Relaxed structures: P-4m2 Si3Ge(110) [diamond structure (100)] on Fm-3m SrO(100)

4 cells of Si3Ge(110) on 9 of SrO(100), with [001] along [011]; the film is strained by −0.2% and −0.6% in the plane and +0.4% along its normal. The learned potential PET-MAD placed the film on the substrate, for up to three pairs of terminations. DFT then relaxed up to 6 Å on each side of the interface, with the rest of the substrate held and the rest of the film rigid, and the same atoms of each slab alone.

The interface (Ge36H16O63Si108Sr63), relaxed in r2SCAN+rVV10:
286
Lattice="10.9224 0 0 0 10.9224 0 0 0 56" pbc="T T F"
Sr 0 0 6.506
Sr 3.64 0 6.506
Sr 7.281 0 6.506
Sr 0 3.641 6.506
Sr 3.64 3.641 6.506
Sr 7.281 3.641 6.506
Sr 0 7.282 6.506
Sr 3.64 7.282 6.506
Sr 7.281 7.282 6.506
O 1.819 1.816 6.577
O 5.46 1.816 6.577
O 9.101 1.816 6.577
O 1.819 5.457 6.577
O 5.46 5.457 6.577
O 9.101 5.457 6.577
O 1.819 9.098 6.577
O 5.46 9.098 6.577
O 9.101 9.098 6.577
O 3.639 0.001 9.057
O 7.28 0.001 9.057
O 10.921 0.001 9.057
Sr 1.821 1.822 9.056
Sr 5.462 1.822 9.056
Sr 9.102 1.822 9.056
O 3.639 3.642 9.057
O 7.28 3.642 9.057
O 10.921 3.642 9.057
Sr 1.821 5.463 9.056
Sr 5.462 5.463 9.056
Sr 9.102 5.463 9.056
O 3.639 7.283 9.057
O 7.28 7.283 9.057
O 10.921 7.283 9.057
Sr 1.821 9.104 9.056
Sr 5.462 9.104 9.056
Sr 9.102 9.104 9.056
Sr 0 0 11.638
Sr 3.641 0 11.638
Sr 7.282 0 11.638
O 1.82 1.82 11.638
O 5.461 1.82 11.638
O 9.102 1.82 11.638
Sr 0 3.641 11.638
Sr 3.641 3.641 11.638
Sr 7.282 3.641 11.638
O 1.82 5.461 11.638
O 5.461 5.461 11.638
O 9.102 5.461 11.638
Sr 0 7.282 11.638
Sr 3.641 7.282 11.638
Sr 7.282 7.282 11.638
O 1.82 9.102 11.638
O 5.461 9.102 11.638
O 9.102 9.102 11.638
O 0 0 14.212
O 3.641 0 14.212
O 7.282 0 14.212
Sr 1.82 1.82 14.212
Sr 5.461 1.82 14.212
Sr 9.102 1.82 14.212
O 0 3.641 14.212
O 3.641 3.641 14.212
O 7.282 3.641 14.212
Sr 1.82 5.461 14.212
Sr 5.461 5.461 14.212
Sr 9.102 5.461 14.212
O 0 7.282 14.212
O 3.641 7.282 14.212
O 7.282 7.282 14.212
Sr 1.82 9.102 14.212
Sr 5.461 9.102 14.212
Sr 9.102 9.102 14.212
Sr 0 0 16.787
Sr 3.641 0 16.787
Sr 7.282 0 16.787
O 1.82 1.82 16.787
O 5.461 1.82 16.787
O 9.102 1.82 16.787
Sr 0 3.641 16.787
Sr 3.641 3.641 16.787
Sr 7.282 3.641 16.787
O 1.82 5.461 16.787
O 5.461 5.461 16.787
O 9.102 5.461 16.787
Sr 0 7.282 16.787
Sr 3.641 7.282 16.787
Sr 7.282 7.282 16.787
O 1.82 9.102 16.787
O 5.461 9.102 16.787
O 9.102 9.102 16.787
Sr 1.777 1.84 19.303
Sr 5.489 1.877 19.341
O 7.249 3.616 19.325
O 10.921 3.645 19.326
Sr 9.095 5.428 19.317
O 7.255 7.312 19.337
Sr 5.47 9.063 19.294
Sr 9.132 9.108 19.348
O 7.191 0.008 19.448
Sr 9.079 1.871 19.36
O 3.655 3.609 19.373
Sr 5.456 5.446 19.389
Sr 1.82 5.497 19.365
O 0.016 7.301 19.387
O 3.65 7.353 19.42
Sr 1.794 9.06 19.389
O 0.015 10.911 19.396
O 3.691 10.882 19.401
O 1.851 1.758 21.694
O 9.115 5.436 21.719
O 9.097 9.126 21.74
Sr 3.587 0.056 21.804
O 9.061 1.865 21.784
O 5.482 5.449 21.791
O 1.811 5.483 21.782
Sr 3.483 3.671 21.945
Sr 7.385 7.212 21.862
Sr 7.478 0.03 21.989
Sr 10.816 0.163 22.015
Sr 10.92 3.658 21.963
Sr 10.793 7.17 22.057
O 1.76 9.084 22.121
O 5.367 1.862 22.331
Sr 7.403 3.808 22.33
Sr 3.669 6.934 22.392
O 5.633 9.082 22.558
Si 1.659 9.216 23.8
Si 5.167 1.918 24.036
Si 6.029 9.052 24.206
Ge 3.031 0.457 24.691
Ge 7.245 6.918 24.934
Si 4.381 4.035 25.023
Ge 7.098 0.863 25.099
Si 10.506 3.445 25.137
Ge 1.417 7.291 25.337
Si 10.656 9.154 25.331
Si 1.345 1.784 25.725
Si 4.353 9.697 25.715
Si 8.714 2.468 26.416
Si 5.876 5.42 26.363
Si 8.711 8.106 26.434
Si 0.373 5.282 26.485
Si 3.246 2.788 26.698
Si 3.137 8.075 26.806
Si 0.457 10.856 26.812
Si 5.896 10.903 26.924
Ge 7.32 4.027 27.764
Si 9.995 6.724 27.889
Ge 1.836 4.162 28.03
Si 4.607 6.67 27.964
Ge 7.4 9.431 28
Si 9.911 1.248 28.052
Si 4.536 1.413 28.13
Ge 1.87 9.53 28.174
Si 0.414 2.69 29.335
Si 8.668 5.355 29.306
Si 5.915 8.107 29.339
Si 5.962 2.765 29.359
Si 3.255 5.423 29.416
Si 0.397 8.101 29.361
Si 8.658 10.819 29.439
Si 3.264 10.9 29.458
Ge 1.835 1.308 30.74
Ge 7.296 1.308 30.74
Ge 1.835 6.77 30.74
Ge 7.296 6.77 30.74
Si 4.565 4.042 30.767
Si 10.027 4.042 30.767
Si 4.565 9.503 30.767
Si 10.027 9.503 30.767
Si 3.233 2.658 32.125
Si 8.694 2.658 32.125
Si 0.435 5.425 32.127
Si 5.896 5.425 32.127
Si 3.233 8.119 32.125
Si 8.694 8.119 32.125
Si 0.435 10.886 32.127
Si 5.896 10.886 32.127
Si 4.565 1.311 33.513
Si 10.027 1.311 33.513
Ge 1.835 4.039 33.486
Ge 7.296 4.039 33.486
Si 4.565 6.772 33.513
Si 10.027 6.772 33.513
Ge 1.835 9.5 33.486
Ge 7.296 9.5 33.486
Si 0.435 2.694 34.873
Si 5.896 2.694 34.873
Si 3.233 5.388 34.871
Si 8.694 5.388 34.871
Si 0.435 8.155 34.873
Si 5.896 8.155 34.873
Si 3.233 10.85 34.871
Si 8.694 10.85 34.871
Ge 1.835 1.308 36.232
Ge 7.296 1.308 36.232
Ge 1.835 6.77 36.232
Ge 7.296 6.77 36.232
Si 4.565 4.042 36.259
Si 10.027 4.042 36.259
Si 4.565 9.503 36.259
Si 10.027 9.503 36.259
Si 3.233 2.658 37.617
Si 8.694 2.658 37.617
Si 0.435 5.425 37.619
Si 5.896 5.425 37.619
Si 3.233 8.119 37.617
Si 8.694 8.119 37.617
Si 0.435 10.886 37.619
Si 5.896 10.886 37.619
Si 4.565 1.311 39.005
Si 10.027 1.311 39.005
Ge 1.835 4.039 38.978
Ge 7.296 4.039 38.978
Si 4.565 6.772 39.005
Si 10.027 6.772 39.005
Ge 1.835 9.5 38.978
Ge 7.296 9.5 38.978
Si 0.435 2.694 40.365
Si 5.896 2.694 40.365
Si 3.233 5.388 40.363
Si 8.694 5.388 40.363
Si 0.435 8.155 40.365
Si 5.896 8.155 40.365
Si 3.233 10.85 40.363
Si 8.694 10.85 40.363
Ge 1.835 1.308 41.724
Ge 7.296 1.308 41.724
Ge 1.835 6.77 41.724
Ge 7.296 6.77 41.724
Si 4.565 4.042 41.751
Si 10.027 4.042 41.751
Si 4.565 9.503 41.751
Si 10.027 9.503 41.751
Si 3.228 2.677 43.114
Si 8.689 2.677 43.114
Si 0.441 5.409 43.106
Si 5.902 5.409 43.106
Si 3.228 8.138 43.114
Si 8.689 8.138 43.114
Si 0.441 10.87 43.106
Si 5.902 10.87 43.106
Si 4.572 1.309 44.473
Si 10.034 1.309 44.473
Ge 1.83 4.049 44.492
Ge 7.291 4.049 44.492
Si 4.572 6.77 44.473
Si 10.034 6.77 44.473
Ge 1.83 9.51 44.492
Ge 7.291 9.51 44.492
Si 0.443 2.661 45.858
Si 5.904 2.661 45.858
Si 3.226 5.434 45.856
Si 8.687 5.434 45.856
Si 0.443 8.122 45.858
Si 5.904 8.122 45.858
Si 3.226 10.895 45.856
Si 8.687 10.895 45.856
Ge 1.905 1.387 47.233
Ge 7.366 1.387 47.233
Si 4.527 4.011 47.179
Si 9.988 4.011 47.179
Ge 1.905 6.848 47.233
Ge 7.366 6.848 47.233
Si 4.527 9.473 47.179
Si 9.988 9.473 47.179
H 5.381 4.812 48.087
H 10.842 4.812 48.087
H 5.381 10.274 48.087
H 10.842 10.274 48.087
H 1.103 0.534 48.208
H 6.564 0.534 48.208
H 1.103 5.995 48.208
H 6.564 5.995 48.208
Si 3.212 2.76 48.599
Si 8.673 2.76 48.599
Si 3.212 8.222 48.599
Si 8.673 8.222 48.599
H 2.344 3.626 49.444
H 7.805 3.626 49.444
H 2.344 9.087 49.444
H 7.805 9.087 49.444
H 4.05 1.917 49.496
H 9.512 1.917 49.496
H 4.05 7.379 49.496
H 9.512 7.379 49.496

The strained slab of P-4m2 Si3Ge(110) [diamond structure (100)] alone (Ge36H16Si108), relaxed in r2SCAN+rVV10:
160
Lattice="10.9224 0 0 0 10.9224 0 0 0 40.32" pbc="T T F"
Si 1.072 8.868 7.395
Ge 3.194 0.7 7.528
Si 5.026 2.185 8.261
Si 6.368 9.392 8.392
Ge 7.287 7.074 8.491
Ge 7.094 0.985 8.635
Si 4.327 4.295 8.772
Ge 1.508 7.029 8.819
Si 4.172 9.854 8.899
Si 10.396 9.141 8.998
Si 1.479 1.676 9.054
Si 10.676 3.295 9.202
Si 5.911 5.578 10.022
Si 8.643 2.441 10.053
Si 3.208 2.752 10.243
Si 0.409 5.346 10.182
Si 8.697 8.043 10.201
Si 3.167 8.131 10.164
Si 0.427 10.888 10.248
Si 5.829 10.844 10.41
Ge 7.27 4.044 11.372
Si 4.588 6.804 11.541
Si 9.977 1.269 11.633
Si 9.964 6.659 11.607
Ge 1.817 9.491 11.607
Ge 7.378 9.468 11.639
Si 4.458 1.339 11.674
Ge 1.874 4.131 11.667
Si 5.902 2.721 12.916
Si 0.392 8.106 12.945
Si 0.426 2.704 12.955
Si 8.618 5.319 12.956
Si 3.268 5.48 12.995
Si 5.895 8.155 12.962
Si 3.185 10.839 13.012
Si 8.667 10.864 13.03
Ge 1.812 1.311 14.334
Ge 7.273 1.311 14.334
Ge 1.812 6.773 14.334
Ge 7.273 6.773 14.334
Si 4.543 4.045 14.361
Si 10.004 4.045 14.361
Si 4.543 9.506 14.361
Si 10.004 9.506 14.361
Si 3.21 2.661 15.718
Si 8.671 2.661 15.718
Si 0.412 5.428 15.721
Si 5.874 5.428 15.721
Si 3.21 8.122 15.718
Si 8.671 8.122 15.718
Si 0.412 10.889 15.721
Si 5.874 10.889 15.721
Si 4.543 1.314 17.107
Si 10.004 1.314 17.107
Ge 1.812 4.042 17.08
Ge 7.273 4.042 17.08
Si 4.543 6.775 17.107
Si 10.004 6.775 17.107
Ge 1.812 9.503 17.08
Ge 7.273 9.503 17.08
Si 0.412 2.697 18.467
Si 5.874 2.697 18.467
Si 3.21 5.391 18.465
Si 8.671 5.391 18.465
Si 0.412 8.158 18.467
Si 5.874 8.158 18.467
Si 3.21 10.852 18.465
Si 8.671 10.852 18.465
Ge 1.812 1.311 19.826
Ge 7.273 1.311 19.826
Ge 1.812 6.773 19.826
Ge 7.273 6.773 19.826
Si 4.543 4.045 19.853
Si 10.004 4.045 19.853
Si 4.543 9.506 19.853
Si 10.004 9.506 19.853
Si 3.21 2.661 21.211
Si 8.671 2.661 21.211
Si 0.412 5.428 21.213
Si 5.874 5.428 21.213
Si 3.21 8.122 21.211
Si 8.671 8.122 21.211
Si 0.412 10.889 21.213
Si 5.874 10.889 21.213
Si 4.543 1.314 22.599
Si 10.004 1.314 22.599
Ge 1.812 4.042 22.572
Ge 7.273 4.042 22.572
Si 4.543 6.775 22.599
Si 10.004 6.775 22.599
Ge 1.812 9.503 22.572
Ge 7.273 9.503 22.572
Si 0.412 2.697 23.959
Si 5.874 2.697 23.959
Si 3.21 5.391 23.957
Si 8.671 5.391 23.957
Si 0.412 8.158 23.959
Si 5.874 8.158 23.959
Si 3.21 10.852 23.957
Si 8.671 10.852 23.957
Ge 1.812 1.311 25.318
Ge 7.273 1.311 25.318
Si 4.543 4.045 25.345
Si 10.004 4.045 25.345
Ge 1.812 6.773 25.318
Ge 7.273 6.773 25.318
Si 4.543 9.506 25.345
Si 10.004 9.506 25.345
Si 3.205 2.68 26.708
Si 8.666 2.68 26.708
Si 0.418 5.412 26.7
Si 5.88 5.412 26.7
Si 3.205 8.141 26.708
Si 8.666 8.141 26.708
Si 0.418 10.873 26.7
Si 5.88 10.873 26.7
Si 4.55 1.312 28.067
Si 10.011 1.312 28.067
Ge 1.807 4.052 28.085
Ge 7.268 4.052 28.085
Si 4.55 6.773 28.067
Si 10.011 6.773 28.067
Ge 1.807 9.513 28.085
Ge 7.268 9.513 28.085
Si 3.203 5.437 29.45
Si 8.664 5.437 29.45
Si 3.203 10.898 29.45
Si 8.664 10.898 29.45
Si 0.42 2.664 29.451
Si 5.881 2.664 29.451
Si 0.42 8.125 29.451
Si 5.881 8.125 29.451
Ge 1.882 1.39 30.826
Ge 7.343 1.39 30.826
Si 4.504 4.014 30.773
Si 9.966 4.014 30.773
Ge 1.882 6.851 30.826
Ge 7.343 6.851 30.826
Si 4.504 9.476 30.773
Si 9.966 9.476 30.773
H 5.358 4.815 31.681
H 10.819 4.815 31.681
H 5.358 10.276 31.681
H 10.819 10.276 31.681
H 1.08 0.536 31.801
H 6.542 0.536 31.801
H 1.08 5.998 31.801
H 6.542 5.998 31.801
Si 3.189 2.763 32.193
Si 8.651 2.763 32.193
Si 3.189 8.225 32.193
Si 8.651 8.225 32.193
H 2.321 3.629 33.038
H 7.782 3.629 33.038
H 2.321 9.09 33.038
H 7.782 9.09 33.038
H 4.028 1.92 33.09
H 9.489 1.92 33.09
H 4.028 7.381 33.09
H 9.489 7.381 33.09
